Relaxed structures from a DFT study of Hf(NEt2)4 adsorbed on TiN(111), with a full layer of O in the places of the next N, and H on one O in three

They can include metastable forms and reference structures, such as a clean host or a free molecule. Learned potentials proposed many of the starting structures, and made any amorphous part.

A slab (C16H47HfN67O42Ti84), relaxed in r2SCAN+rVV10 with the first 84 atoms held:
257
Lattice="13.6884 0 0 -6.8442 11.8545 0 0 0 34" pbc="T T F"
O 4.563 0 5
O 1.629 0.565 5
O 12.385 1.129 5
O 9.452 1.694 5
O 6.518 2.258 5
O 3.585 2.822 5
O 0.652 3.387 5
O -2.281 3.951 5
O 8.474 4.516 5
O 5.541 5.08 5
O 2.607 5.645 5
O -0.326 6.21 5
O -3.259 6.774 5
O 7.496 7.338 5
O 4.563 7.903 5
O 1.63 8.467 5
O -1.304 9.032 5
O -4.237 9.597 5
O 6.518 10.161 5
O 3.585 10.726 5
O 0.652 11.29 5
Ti 9.126 0 5.95
Ti 6.192 0.565 5.95
Ti 3.259 1.129 5.95
Ti 0.326 1.694 5.95
Ti 11.081 2.258 5.95
Ti 8.148 2.822 5.95
Ti 5.215 3.387 5.95
Ti 2.281 3.951 5.95
Ti -0.652 4.516 5.95
Ti 10.103 5.08 5.95
Ti 7.17 5.645 5.95
Ti 4.237 6.21 5.95
Ti 1.304 6.774 5.95
Ti -1.63 7.338 5.95
Ti -4.563 7.903 5.95
Ti 6.192 8.467 5.95
Ti 3.259 9.032 5.95
Ti 0.326 9.597 5.95
Ti -2.607 10.161 5.95
Ti -5.541 10.726 5.95
Ti 5.215 11.29 5.95
N 0 0 7.17
N 10.755 0.565 7.17
N 7.822 1.129 7.17
N 4.889 1.694 7.17
N 1.956 2.258 7.17
N -0.978 2.822 7.17
N 9.777 3.387 7.17
N 6.844 3.951 7.17
N 3.911 4.516 7.17
N 0.978 5.08 7.17
N -1.956 5.645 7.17
N 8.8 6.21 7.17
N 5.867 6.774 7.17
N 2.933 7.338 7.17
N 0 7.903 7.17
N -2.933 8.467 7.17
N 7.822 9.032 7.17
N 4.889 9.597 7.17
N 1.956 10.161 7.17
N -0.978 10.726 7.17
N -3.911 11.29 7.17
Ti 4.563 0 8.389
Ti 1.629 0.565 8.389
Ti 12.385 1.129 8.389
Ti 9.452 1.694 8.389
Ti 6.518 2.258 8.389
Ti 3.585 2.822 8.389
Ti 0.652 3.387 8.389
Ti -2.281 3.951 8.389
Ti 8.474 4.516 8.389
Ti 5.541 5.08 8.389
Ti 2.607 5.645 8.389
Ti -0.326 6.21 8.389
Ti -3.259 6.774 8.389
Ti 7.496 7.338 8.389
Ti 4.563 7.903 8.389
Ti 1.63 8.467 8.389
Ti -1.304 9.032 8.389
Ti -4.237 9.597 8.389
Ti 6.518 10.161 8.389
Ti 3.585 10.726 8.389
Ti 0.652 11.29 8.389
N 9.128 0.002 9.609
N 6.199 0.563 9.614
N 3.26 1.125 9.612
N 0.325 1.695 9.614
N 11.088 2.257 9.615
N 8.15 2.819 9.611
N 5.216 3.381 9.613
N 2.288 3.952 9.613
N -0.65 4.512 9.613
N 10.1 5.083 9.613
N 7.174 5.644 9.611
N 4.238 6.205 9.613
N 1.302 6.778 9.612
N -1.624 7.337 9.608
N -4.557 7.904 9.613
N 6.195 8.466 9.61
N 3.263 9.035 9.617
N 0.327 9.597 9.614
N -2.607 10.164 9.616
N -5.533 10.727 9.615
N 5.218 11.284 9.614
Ti 10.767 0.557 10.831
Ti 4.888 1.679 10.842
Ti 1.96 2.259 10.838
Ti 9.784 3.39 10.831
Ti 6.85 3.959 10.826
Ti 3.927 4.504 10.842
Ti 0.986 5.078 10.828
Ti -1.961 5.64 10.829
Ti 8.801 6.216 10.838
Ti 5.871 6.772 10.841
Ti 2.945 7.327 10.822
Ti -2.922 8.467 10.837
Ti 7.819 9.03 10.83
Ti 4.9 9.589 10.849
Ti 1.956 10.167 10.839
Ti -0.977 10.729 10.83
Ti -6.835 11.851 10.84
Ti 7.826 1.122 10.854
Ti -0.974 2.824 10.857
Ti 0.002 7.914 10.86
Ti -3.9 11.288 10.86
N 1.645 0.551 12.069
N 12.391 1.14 12.071
N 9.447 1.686 12.055
N 6.529 2.248 12.054
N 3.589 2.836 12.065
N 0.642 3.383 12.067
N -2.269 3.941 12.068
N 8.479 4.513 12.068
N 5.529 5.072 12.063
N 2.605 5.648 12.069
N -0.318 6.215 12.054
N -3.26 6.77 12.065
N 7.516 7.325 12.066
N 4.565 7.92 12.066
N 1.623 8.462 12.059
N -1.293 9.032 12.056
N -4.225 9.608 12.067
N 6.512 10.156 12.072
N 3.588 10.725 12.07
N 0.653 11.282 12.07
N -2.272 11.849 12.076
Ti 3.28 1.197 13.228
Ti 0.393 1.639 13.248
Ti 11.001 2.231 13.249
Ti 5.276 3.326 13.237
Ti 2.204 3.932 13.242
Ti -0.635 4.598 13.247
Ti 10.168 5.028 13.241
Ti 7.095 5.609 13.238
Ti 4.253 6.291 13.235
Ti -4.528 7.978 13.241
Ti 6.261 8.408 13.242
Ti 3.178 9.016 13.241
Ti -2.543 10.125 13.236
Ti 5.224 11.367 13.246
Ti 6.189 0.557 13.259
Ti 8.156 2.83 13.283
Ti 1.304 6.776 13.304
Ti -1.645 7.324 13.254
Ti 0.328 9.612 13.277
Ti -5.618 10.7 13.261
Ti 2.297 11.844 13.276
O 0.007 0 14.282
O 10.755 0.557 14.277
O 7.839 1.131 14.269
O 4.906 1.684 14.283
O 1.963 2.268 14.262
O 9.776 3.389 14.275
O 6.85 3.939 14.265
O 0.989 5.089 14.277
O -1.955 5.651 14.277
O 5.872 6.764 14.269
O 2.938 7.335 14.257
O -0.012 7.9 14.261
O -2.915 8.47 14.264
O 7.837 9.02 14.27
O 1.962 10.16 14.276
O -0.974 2.821 14.381
O 3.918 4.515 14.38
O 8.802 6.206 14.382
O 4.894 9.589 14.381
O -3.902 11.27 14.352
O -0.98 10.73 14.631
H -0.98 2.816 15.343
H 3.912 4.556 15.341
H 8.769 6.189 15.343
H 4.907 9.575 15.343
H -3.734 11.231 15.32
H -0.796 8.504 15.72
H 7.357 1.013 15.802
H 3.754 1.56 16.062
H 1.649 8.502 16.055
H 2.519 11.335 16.185
H 2.167 0.901 16.266
H -2.42 7.145 16.336
H 5.593 2.324 16.389
H 7.884 3.474 16.415
H -5.037 9.603 16.452
H -3.026 8.745 16.62
H -0.188 6.636 16.659
N -0.93 8.576 16.746
N 7.041 0.888 16.796
C 3.121 1.047 16.782
H 2.08 6.973 16.766
Hf -1.182 10.919 16.787
C 1.524 7.893 16.948
H -5.874 11.075 16.905
C -2.3 8.017 16.987
N -3.11 11.583 17.071
C 6.335 2.152 17.168
C 0.068 7.551 17.207
C 2.164 11.311 17.213
C 7.234 3.377 17.285
H 6.602 4.267 17.314
C -5.249 10.267 17.293
H 1.516 10.439 17.325
H 8.942 1.583 17.376
C 8.291 0.731 17.581
H 2.404 2.881 17.581
H 1.994 8.405 17.789
H 3.021 11.15 17.87
C 2.855 1.964 17.971
H 7.845 9.709 18.021
C -3.98 10.786 17.957
H 5.822 1.979 18.116
H 7.839 3.362 18.193
H -0.102 7.36 18.264
C -2.589 7.637 18.429
H -3.403 9.951 18.35
H 3.761 2.242 18.511
H -3.667 7.503 18.548
H 8.015 0.753 18.638
H 2.147 1.541 18.686
H -2.112 6.698 18.708
N -0.816 10.75 18.845
H -4.245 11.386 18.835
H 0.569 9.205 18.851
H -2.265 8.409 19.128
H 4.682 0.442 19.205
C 0.06 9.834 19.572
C -1.451 11.696 19.769
H 1.818 11.083 19.915
H 6.136 0.552 20.168
H -0.54 9.15 20.193
C 1.122 10.46 20.476
H -2.895 10.303 20.612
H 1.7 9.663 20.949
C -2.187 11.062 20.95
H 0.692 11.066 21.273
H -2.748 11.832 21.484
H -1.509 10.595 21.666

The free adsorbate (C16H40HfN4), relaxed in r2SCAN+rVV10:
61
C16H40HfN4
Hf -0.026 0.005 -0.199
C 0.721 -2.319 3.166
C -0.058 -1.081 2.728
N 0.618 -0.267 1.729
C 1.782 0.449 2.234
C 1.432 1.695 3.046
H 0.963 -2.946 2.307
H 1.655 -2.056 3.663
H 0.131 -2.912 3.869
H -1.021 -1.397 2.313
H -0.306 -0.483 3.619
H 2.416 -0.215 2.838
H 2.412 0.744 1.387
H 0.862 2.398 2.433
H 0.827 1.446 3.919
H 2.334 2.199 3.4
C 2.388 2.361 -0.914
C 2.746 0.955 -1.369
N 1.581 0.086 -1.482
C 1.766 -0.949 -2.494
C 2.876 -1.949 -2.177
H 3.289 2.95 -0.731
H 1.806 2.362 0.013
H 1.791 2.869 -1.671
H 3.235 1.026 -2.352
H 3.504 0.533 -0.691
H 1.982 -0.476 -3.465
H 0.822 -1.488 -2.621
H 2.693 -2.435 -1.216
H 3.85 -1.46 -2.124
H 2.932 -2.721 -2.948
C -1.102 -3.847 0.379
C -0.41 -2.817 -0.51
N -1.168 -1.591 -0.739
C -2.436 -1.827 -1.4
C -3.043 -0.565 -1.982
H -1.394 -3.407 1.333
H -1.998 -4.241 -0.102
H -0.435 -4.688 0.578
H -0.157 -3.294 -1.473
H 0.555 -2.55 -0.049
H -3.161 -2.288 -0.712
H -2.286 -2.56 -2.21
H -2.367 -0.109 -2.709
H -3.984 -0.794 -2.485
H -3.239 0.175 -1.204
C -2.466 1.233 1.684
C -2.192 2.186 0.535
N -1.169 1.7 -0.376
C -1.143 2.473 -1.613
C -0.864 3.965 -1.432
H -2.746 0.241 1.314
H -3.285 1.603 2.303
H -1.585 1.121 2.318
H -3.126 2.346 -0.032
H -1.925 3.169 0.951
H -2.109 2.364 -2.137
H -0.384 2.041 -2.274
H -0.722 4.444 -2.403
H 0.035 4.124 -0.834
H -1.693 4.47 -0.935

A slab (C16H47HfN67O42Ti84), relaxed in rev-vdW-DF2 with the first 84 atoms held:
257
Lattice="13.7076 0 0 -6.8538 11.8711 0 0 0 34.0476" pbc="T T F"
O 4.569 0 5.007
O 1.631 0.566 5.007
O 12.402 1.131 5.007
O 9.465 1.696 5.007
O 6.527 2.261 5.007
O 3.59 2.826 5.007
O 0.653 3.392 5.007
O -2.284 3.956 5.007
O 8.486 4.522 5.007
O 5.549 5.087 5.007
O 2.611 5.653 5.007
O -0.327 6.219 5.007
O -3.264 6.784 5.007
O 7.506 7.348 5.007
O 4.569 7.914 5.007
O 1.632 8.479 5.007
O -1.306 9.045 5.007
O -4.243 9.61 5.007
O 6.527 10.175 5.007
O 3.59 10.741 5.007
O 0.653 11.306 5.007
Ti 9.139 0 5.958
Ti 6.201 0.566 5.958
Ti 3.264 1.131 5.958
Ti 0.327 1.696 5.958
Ti 11.097 2.261 5.958
Ti 8.159 2.826 5.958
Ti 5.222 3.392 5.958
Ti 2.284 3.956 5.958
Ti -0.653 4.522 5.958
Ti 10.117 5.087 5.958
Ti 7.18 5.653 5.958
Ti 4.243 6.219 5.958
Ti 1.306 6.784 5.958
Ti -1.632 7.348 5.958
Ti -4.569 7.914 5.958
Ti 6.201 8.479 5.958
Ti 3.264 9.045 5.958
Ti 0.327 9.61 5.958
Ti -2.611 10.175 5.958
Ti -5.549 10.741 5.958
Ti 5.222 11.306 5.958
N 0 0 7.18
N 10.77 0.566 7.18
N 7.833 1.131 7.18
N 4.896 1.696 7.18
N 1.959 2.261 7.18
N -0.979 2.826 7.18
N 9.791 3.392 7.18
N 6.854 3.956 7.18
N 3.917 4.522 7.18
N 0.979 5.087 7.18
N -1.959 5.653 7.18
N 8.812 6.219 7.18
N 5.875 6.784 7.18
N 2.937 7.348 7.18
N 0 7.914 7.18
N -2.937 8.479 7.18
N 7.833 9.045 7.18
N 4.896 9.61 7.18
N 1.959 10.175 7.18
N -0.979 10.741 7.18
N -3.917 11.306 7.18
Ti 4.569 0 8.401
Ti 1.631 0.566 8.401
Ti 12.402 1.131 8.401
Ti 9.465 1.696 8.401
Ti 6.527 2.261 8.401
Ti 3.59 2.826 8.401
Ti 0.653 3.392 8.401
Ti -2.284 3.956 8.401
Ti 8.486 4.522 8.401
Ti 5.549 5.087 8.401
Ti 2.611 5.653 8.401
Ti -0.327 6.219 8.401
Ti -3.264 6.784 8.401
Ti 7.506 7.348 8.401
Ti 4.569 7.914 8.401
Ti 1.632 8.479 8.401
Ti -1.306 9.045 8.401
Ti -4.243 9.61 8.401
Ti 6.527 10.175 8.401
Ti 3.59 10.741 8.401
Ti 0.653 11.306 8.401
N 9.137 0.002 9.626
N 6.208 0.565 9.627
N 3.268 1.126 9.626
N 0.325 1.697 9.626
N 11.103 2.262 9.626
N 8.161 2.822 9.626
N 5.221 3.393 9.626
N 2.291 3.958 9.625
N -0.651 4.519 9.625
N 10.116 5.089 9.627
N 7.188 5.652 9.627
N 4.245 6.214 9.625
N 1.304 6.785 9.626
N -1.625 7.349 9.626
N -4.567 7.91 9.625
N 6.201 8.48 9.625
N 3.27 9.046 9.626
N 0.328 9.606 9.626
N -2.611 10.177 9.627
N -5.542 10.74 9.625
N 5.223 11.301 9.626
Ti 10.774 0.563 10.847
Ti 1.963 2.26 10.847
Ti 9.795 3.389 10.849
Ti 0.984 5.085 10.848
Ti -1.954 5.651 10.849
Ti 5.88 6.78 10.849
Ti 2.942 7.347 10.846
Ti -2.931 8.476 10.85
Ti 7.837 9.043 10.849
Ti 1.965 10.173 10.849
Ti -6.848 11.868 10.847
Ti 7.838 1.13 10.869
Ti 4.904 1.691 10.852
Ti -0.974 2.826 10.866
Ti 6.86 3.956 10.851
Ti 3.922 4.52 10.867
Ti 8.818 6.22 10.865
Ti 0.004 7.913 10.866
Ti 4.903 9.607 10.864
Ti -0.974 10.741 10.853
Ti -3.913 11.304 10.864
N 1.646 0.555 12.079
N 12.409 1.14 12.08
N 9.458 1.691 12.078
N 6.54 2.249 12.084
N 3.597 2.837 12.079
N 0.643 3.386 12.08
N -2.271 3.948 12.08
N 8.491 4.527 12.084
N 5.541 5.082 12.08
N 2.624 5.643 12.08
N -0.321 6.229 12.083
N -3.273 6.777 12.083
N 7.521 7.337 12.082
N 4.575 7.925 12.081
N 1.624 8.473 12.079
N -1.292 9.034 12.082
N -4.236 9.62 12.081
N 6.517 10.169 12.08
N 3.599 10.734 12.082
N 0.656 11.316 12.084
N -2.283 11.868 12.086
Ti 6.153 0.546 13.3
Ti 3.288 1.207 13.259
Ti 0.394 1.641 13.263
Ti 11.024 2.235 13.261
Ti 8.171 2.877 13.278
Ti 5.284 3.34 13.26
Ti 2.209 3.928 13.264
Ti -0.634 4.601 13.267
Ti 10.181 5.032 13.264
Ti 7.108 5.62 13.266
Ti 4.263 6.296 13.265
Ti 1.372 6.729 13.264
Ti -1.708 7.322 13.27
Ti -4.55 7.993 13.268
Ti 6.267 8.426 13.262
Ti 3.189 9.017 13.265
Ti 0.343 9.685 13.266
Ti -2.544 10.125 13.262
Ti -5.624 10.711 13.264
Ti 5.239 11.383 13.264
Ti 2.326 11.836 13.268
O 10.782 0.566 14.29
O 4.901 1.695 14.306
O 1.968 2.257 14.294
O 9.801 3.389 14.29
O 6.86 3.954 14.302
O 0.987 5.084 14.296
O -1.954 5.649 14.298
O 5.883 6.778 14.296
O 2.945 7.347 14.296
O -2.93 8.48 14.3
O 7.839 9.042 14.297
O 1.965 10.163 14.282
O -0.971 10.734 14.305
O -6.847 11.868 14.295
O 7.845 1.136 14.438
O -0.973 2.822 14.405
O 3.914 4.522 14.394
O 8.817 6.213 14.409
O 0.005 7.909 14.408
O 4.9 9.607 14.407
O -3.916 11.303 14.378
H -0.966 2.817 15.378
H 3.896 4.503 15.368
H 8.819 6.213 15.382
H 0.004 7.899 15.382
H 4.915 9.594 15.38
H -3.916 11.316 15.353
H 7.89 1.154 15.482
H 2.864 11.725 16.17
H 9.966 2.068 16.363
H 5.695 5.439 16.424
H 3.635 1.154 16.518
H 5.96 3.032 16.529
H 8.114 3.758 16.499
H 1.393 10.886 16.611
H -0.812 9.723 16.793
H -3.073 10.469 16.771
H 4.257 3.349 16.88
C 2.124 11.619 16.982
H 2.097 0.419 17.06
N 8.294 1.056 17.16
C 3.148 0.606 17.34
C 9.319 2.118 17.258
C 5.288 3.476 17.29
C 8.741 3.519 17.37
H 9.559 4.255 17.415
C 5.591 4.975 17.417
C -2.99 11.165 17.637
C -0.857 10.04 17.858
N -1.575 11.319 17.95
H 6.529 5.142 17.965
H 4.789 5.501 17.955
H 3.285 10.075 17.956
H 9.983 1.934 18.128
H 3.142 1.262 18.22
H 0.187 10.199 18.184
C 2.85 11.056 18.209
H 8.133 3.641 18.283
H -2.42 8.576 18.318
Hf 6.519 1.013 18.387
N 5.386 2.712 18.534
H -3.52 10.65 18.463
H 3.673 11.708 18.536
H -0.767 8.027 18.656
C -1.44 8.898 18.697
H 3.518 3.472 19.091
H 2.171 10.916 19.064
C 4.498 3.242 19.564
H -1.554 9.192 19.751
H 8.726 1.88 19.866
H 4.873 4.21 19.951
N 7.131 0.589 20.282
H 3.88 1.325 20.401
C 8.315 1.326 20.731
C 4.267 2.301 20.738
H 0.835 9.759 20.739
H -1.251 11.177 20.852
H 9.125 0.63 21.028
H 5.194 2.118 21.294
C -0.3 11.548 21.264
H 3.53 2.739 21.428
H 7.324 3.083 21.558
C 0.591 10.358 21.63
C 8.065 2.328 21.862
H 9 2.848 22.119
H 1.536 10.677 22.093
H 6.286 0.22 22.193
H 0.075 9.705 22.35
H 7.7 1.836 22.775

A slab (C16H47HfN67O42Ti84), relaxed in vdW-DF2 with the first 84 atoms held:
257
Lattice="14.0279 0 0 -7.014 12.1485 0 0 0 34.8432" pbc="T T F"
O 4.676 0 5.124
O 1.669 0.579 5.124
O 12.692 1.157 5.124
O 9.686 1.736 5.124
O 6.68 2.314 5.124
O 3.674 2.892 5.124
O 0.668 3.471 5.124
O -2.338 4.049 5.124
O 8.684 4.628 5.124
O 5.678 5.206 5.124
O 2.672 5.785 5.124
O -0.334 6.364 5.124
O -3.34 6.942 5.124
O 7.682 7.52 5.124
O 4.676 8.099 5.124
O 1.67 8.677 5.124
O -1.336 9.256 5.124
O -4.342 9.835 5.124
O 6.68 10.413 5.124
O 3.674 10.992 5.124
O 0.668 11.57 5.124
Ti 9.352 0 6.098
Ti 6.346 0.579 6.098
Ti 3.34 1.157 6.098
Ti 0.334 1.736 6.098
Ti 11.356 2.314 6.098
Ti 8.35 2.892 6.098
Ti 5.344 3.471 6.098
Ti 2.338 4.049 6.098
Ti -0.668 4.628 6.098
Ti 10.354 5.206 6.098
Ti 7.348 5.785 6.098
Ti 4.342 6.364 6.098
Ti 1.336 6.942 6.098
Ti -1.67 7.52 6.098
Ti -4.676 8.099 6.098
Ti 6.346 8.677 6.098
Ti 3.34 9.256 6.098
Ti 0.334 9.835 6.098
Ti -2.672 10.413 6.098
Ti -5.678 10.992 6.098
Ti 5.344 11.57 6.098
N 0 0 7.348
N 11.022 0.579 7.348
N 8.016 1.157 7.348
N 5.01 1.736 7.348
N 2.005 2.314 7.348
N -1.002 2.892 7.348
N 10.02 3.471 7.348
N 7.014 4.049 7.348
N 4.008 4.628 7.348
N 1.002 5.206 7.348
N -2.004 5.785 7.348
N 9.018 6.364 7.348
N 6.013 6.942 7.348
N 3.006 7.52 7.348
N 0 8.099 7.348
N -3.006 8.677 7.348
N 8.016 9.256 7.348
N 5.01 9.835 7.348
N 2.005 10.413 7.348
N -1.002 10.992 7.348
N -4.008 11.57 7.348
Ti 4.676 0 8.597
Ti 1.669 0.579 8.597
Ti 12.692 1.157 8.597
Ti 9.686 1.736 8.597
Ti 6.68 2.314 8.597
Ti 3.674 2.892 8.597
Ti 0.668 3.471 8.597
Ti -2.338 4.049 8.597
Ti 8.684 4.628 8.597
Ti 5.678 5.206 8.597
Ti 2.672 5.785 8.597
Ti -0.334 6.364 8.597
Ti -3.34 6.942 8.597
Ti 7.682 7.52 8.597
Ti 4.676 8.099 8.597
Ti 1.67 8.677 8.597
Ti -1.336 9.256 8.597
Ti -4.342 9.835 8.597
Ti 6.68 10.413 8.597
Ti 3.674 10.992 8.597
Ti 0.668 11.57 8.597
N 9.35 0.002 9.85
N 0.333 1.738 9.85
N 11.363 2.315 9.85
N 8.351 2.887 9.849
N -0.666 4.623 9.85
N 4.344 6.358 9.85
N -4.673 8.094 9.849
N 6.345 8.678 9.85
N -5.671 10.992 9.849
N 5.346 11.564 9.849
N 6.353 0.579 9.851
N 3.343 1.152 9.85
N 5.343 3.473 9.851
N 2.345 4.05 9.85
N 10.352 5.209 9.851
N 7.356 5.785 9.851
N 1.334 6.944 9.851
N -1.663 7.521 9.85
N 3.347 9.256 9.85
N 0.336 9.829 9.85
N -2.672 10.416 9.851
Ti 11.027 0.575 11.092
Ti 8.021 1.156 11.129
Ti 5.018 1.73 11.098
Ti 2.01 2.312 11.094
Ti -0.996 2.892 11.126
Ti 10.024 3.469 11.094
Ti 7.021 4.049 11.096
Ti 4.013 4.625 11.129
Ti 1.007 5.204 11.095
Ti -1.999 5.783 11.096
Ti 9.024 6.365 11.126
Ti 6.017 6.938 11.096
Ti 3.011 7.518 11.094
Ti 0.004 8.098 11.128
Ti -2.999 8.674 11.095
Ti 8.021 9.253 11.094
Ti 5.017 9.831 11.125
Ti 2.011 10.409 11.095
Ti -0.996 10.992 11.1
Ti -4.005 11.568 11.125
Ti -7.008 12.145 11.092
N 1.682 0.569 12.361
N 12.699 1.164 12.361
N 9.681 1.731 12.359
N 6.692 2.303 12.367
N 3.68 2.901 12.363
N 0.661 3.465 12.364
N -2.325 4.042 12.363
N 8.69 4.634 12.365
N 5.672 5.201 12.364
N 2.684 5.776 12.365
N -0.328 6.372 12.367
N -3.346 6.937 12.366
N 7.695 7.51 12.365
N 4.681 8.107 12.365
N 1.664 8.671 12.364
N -1.323 9.246 12.365
N -4.336 9.841 12.363
N 6.672 10.406 12.362
N 3.684 10.983 12.363
N 0.671 11.579 12.366
N -2.337 12.145 12.368
Ti 6.276 0.551 13.611
Ti 3.365 1.246 13.575
Ti 0.411 1.672 13.577
Ti 11.271 2.284 13.573
Ti 8.366 2.964 13.585
Ti 5.416 3.411 13.572
Ti 2.251 4.016 13.582
Ti -0.648 4.719 13.582
Ti 10.426 5.142 13.577
Ti 7.264 5.749 13.58
Ti 4.363 6.453 13.583
Ti 1.41 6.879 13.579
Ti -1.758 7.489 13.585
Ti -4.654 8.19 13.583
Ti 6.42 8.614 13.576
Ti 3.252 9.225 13.582
Ti 0.354 9.923 13.581
Ti -2.597 10.354 13.573
Ti -5.766 10.958 13.576
Ti 5.362 11.661 13.577
Ti 2.394 12.099 13.571
O 11.034 0.579 14.595
O 5.017 1.735 14.613
O 2.012 2.309 14.605
O 10.03 3.466 14.6
O 7.023 4.046 14.609
O 1.009 5.203 14.607
O -1.999 5.78 14.608
O 6.021 6.936 14.607
O 3.013 7.519 14.607
O -2.999 8.677 14.61
O 8.022 9.254 14.606
O 2.011 10.405 14.597
O -0.995 10.985 14.614
O -7.008 12.145 14.604
O 8.03 1.162 14.744
O -0.997 2.888 14.72
O 4.008 4.624 14.717
O 9.023 6.358 14.725
O 0.004 8.096 14.725
O 5.014 9.833 14.723
O -4.01 11.564 14.696
H 8.086 1.182 15.744
H -0.993 2.882 15.691
H 3.997 4.601 15.689
H 9.025 6.356 15.696
H 0.002 8.097 15.696
H 5.026 9.825 15.693
H -4.015 11.557 15.666
H 2.99 12.034 16.582
H 10.31 2.083 16.819
H 5.967 5.542 16.852
H 3.954 1.211 16.95
H 6.258 3.132 16.961
H 8.497 3.809 16.979
H -2.901 10.82 17.125
H 1.551 11.199 17.099
H 4.574 3.464 17.335
H -0.686 9.942 17.251
C 2.308 11.913 17.427
H 2.426 0.466 17.459
N 8.657 1.088 17.695
C 9.702 2.158 17.729
C 5.606 3.573 17.723
C 3.466 0.651 17.751
C 9.144 3.582 17.828
H 9.972 4.297 17.821
C 5.924 5.083 17.844
C -2.836 11.465 18.02
H 6.885 5.244 18.335
C -0.724 10.267 18.305
H 3.536 10.346 18.292
H 5.158 5.605 18.422
N -1.408 11.588 18.385
H 3.446 1.276 18.643
H 10.387 1.991 18.574
H 0.313 10.392 18.633
C 3.112 11.307 18.602
H 8.578 3.736 18.751
H -2.331 8.842 18.772
H -3.386 10.931 18.808
Hf 6.853 1.037 18.88
H 3.942 11.953 18.9
N 5.725 2.792 18.979
H -0.705 8.259 19.129
C -1.353 9.139 19.155
H 2.486 11.134 19.48
H 3.867 3.583 19.568
C 4.838 3.337 20.032
H -1.47 9.446 20.197
H 5.235 4.287 20.419
H 9.165 1.823 20.478
N 7.484 0.605 20.809
H 4.176 1.435 20.888
C 4.584 2.395 21.218
H 0.922 10.004 21.188
C 8.696 1.296 21.316
H -1.109 11.5 21.352
H 9.445 0.568 21.658
H 5.498 2.199 21.777
C -0.152 11.819 21.772
H 3.86 2.854 21.896
H 7.755 3.107 22.099
C 0.694 10.567 22.096
C 8.436 2.324 22.441
H 1.638 10.826 22.58
H 6.623 0.187 22.713
H 9.377 2.793 22.74
H 0.143 9.911 22.777
H 8.003 1.857 23.328
